Relaxed structures from a DFT study of these cases:
- the reaction Mo(CO)6 → Mo(CO)5* + CO on TiN(111), with a full layer of O in the places of the next N, and H on one O in three
- Mo(CO)6 adsorbed on TiN(111), with a full layer of O in the places of the next N, and H on one O in three

They can include metastable forms and reference structures, such as a clean host or a free molecule. Learned potentials proposed many of the starting structures, and made any amorphous part.

A slab (C5H4MoN36O29Ti48), relaxed in r2SCAN+rVV10 with the first 48 atoms held:
123
Lattice="10.3475 0 0 -5.1737 8.9612 0 0 0 32.5" pbc="T T F"
O 1.725 0 6
O 6.898 0 6
O -0.862 1.494 6
O 4.312 1.494 6
O 1.725 2.987 6
O 6.898 2.987 6
O -0.862 4.481 6
O 4.312 4.481 6
O -3.449 5.974 6
O 1.725 5.974 6
O -0.862 7.468 6
O 4.312 7.468 6
Ti 3.449 0 6.95
Ti 8.623 0 6.95
Ti 0.862 1.494 6.95
Ti 6.036 1.494 6.95
Ti -1.725 2.987 6.95
Ti 3.449 2.987 6.95
Ti 0.862 4.481 6.95
Ti 6.036 4.481 6.95
Ti -1.725 5.974 6.95
Ti 3.449 5.974 6.95
Ti -4.312 7.468 6.95
Ti 0.862 7.468 6.95
N 0 0 8.17
N 5.174 0 8.17
N 2.587 1.494 8.17
N 7.761 1.494 8.17
N 0 2.987 8.17
N 5.174 2.987 8.17
N -2.587 4.481 8.17
N 2.587 4.481 8.17
N 0 5.974 8.17
N 5.174 5.974 8.17
N -2.587 7.468 8.17
N 2.587 7.468 8.17
Ti 1.725 0 9.389
Ti 6.898 0 9.389
Ti -0.862 1.494 9.389
Ti 4.312 1.494 9.389
Ti 1.725 2.987 9.389
Ti 6.898 2.987 9.389
Ti -0.862 4.481 9.389
Ti 4.312 4.481 9.389
Ti -3.449 5.974 9.389
Ti 1.725 5.974 9.389
Ti -0.862 7.468 9.389
Ti 4.312 7.468 9.389
N 0.863 1.496 10.614
N 6.034 1.496 10.613
N -1.718 2.985 10.61
N 3.452 2.984 10.614
N 0.86 4.477 10.611
N 6.032 4.474 10.611
N -1.727 5.981 10.61
N 3.444 5.976 10.612
N -4.307 7.467 10.611
N 0.864 7.471 10.614
N -1.727 8.959 10.614
N 3.449 8.957 10.612
Ti 0.006 -0.001 11.836
Ti 5.168 0.005 11.843
Ti 2.587 1.491 11.843
Ti 7.76 1.49 11.829
Ti -2.585 4.478 11.82
Ti 2.586 4.474 11.836
Ti 0.001 5.973 11.827
Ti 5.171 5.973 11.824
Ti 2.585 7.468 11.847
Ti 0.004 2.986 11.851
Ti 5.168 2.983 11.855
Ti -2.587 7.473 11.854
N -0.861 1.502 13.064
N 4.313 1.501 13.08
N 1.715 2.986 13.071
N 6.887 2.984 13.06
N -0.855 4.466 13.06
N 4.315 4.471 13.064
N -3.445 5.984 13.055
N 1.728 5.986 13.067
N -0.874 7.47 13.069
N 4.297 7.465 13.064
N -3.441 8.95 13.074
N 1.73 8.948 13.07
Ti 0.893 1.431 14.239
Ti 8.539 2.987 14.25
Ti 0.899 4.55 14.246
Ti 6.076 4.551 14.235
Ti -1.685 5.901 14.234
Ti 5.954 7.466 14.246
Ti 3.48 0.065 14.265
Ti 8.659 0.068 14.254
Ti 6.073 1.421 14.251
Ti 3.378 2.985 14.252
Ti 3.489 5.903 14.252
Ti 0.777 7.469 14.259
O 5.172 0.002 15.273
O 7.762 1.494 15.258
O 2.584 4.482 15.254
O 7.757 4.48 15.25
O -0.005 5.971 15.256
O 5.175 5.969 15.256
O 5.172 8.95 15.251
O 2.562 1.504 15.377
O -0.011 2.994 15.365
O 5.199 3.002 15.358
O -2.594 7.435 15.357
O 2.586 7.465 15.383
H 0.031 2.97 16.331
H 5.31 3.026 16.317
H -2.569 7.321 16.316
H 2.587 7.466 16.348
C 0.371 1.033 17.842
Mo 2.352 1.619 17.759
C 1.924 3.642 17.847
C 4.302 2.057 18.038
O 9.659 0.679 18.09
O 1.726 4.738 18.108
C -2.306 8.653 18.052
O 5.399 2.301 18.294
O -2.012 7.571 18.319
C 2.193 1.724 19.704
O 2.098 1.786 20.849
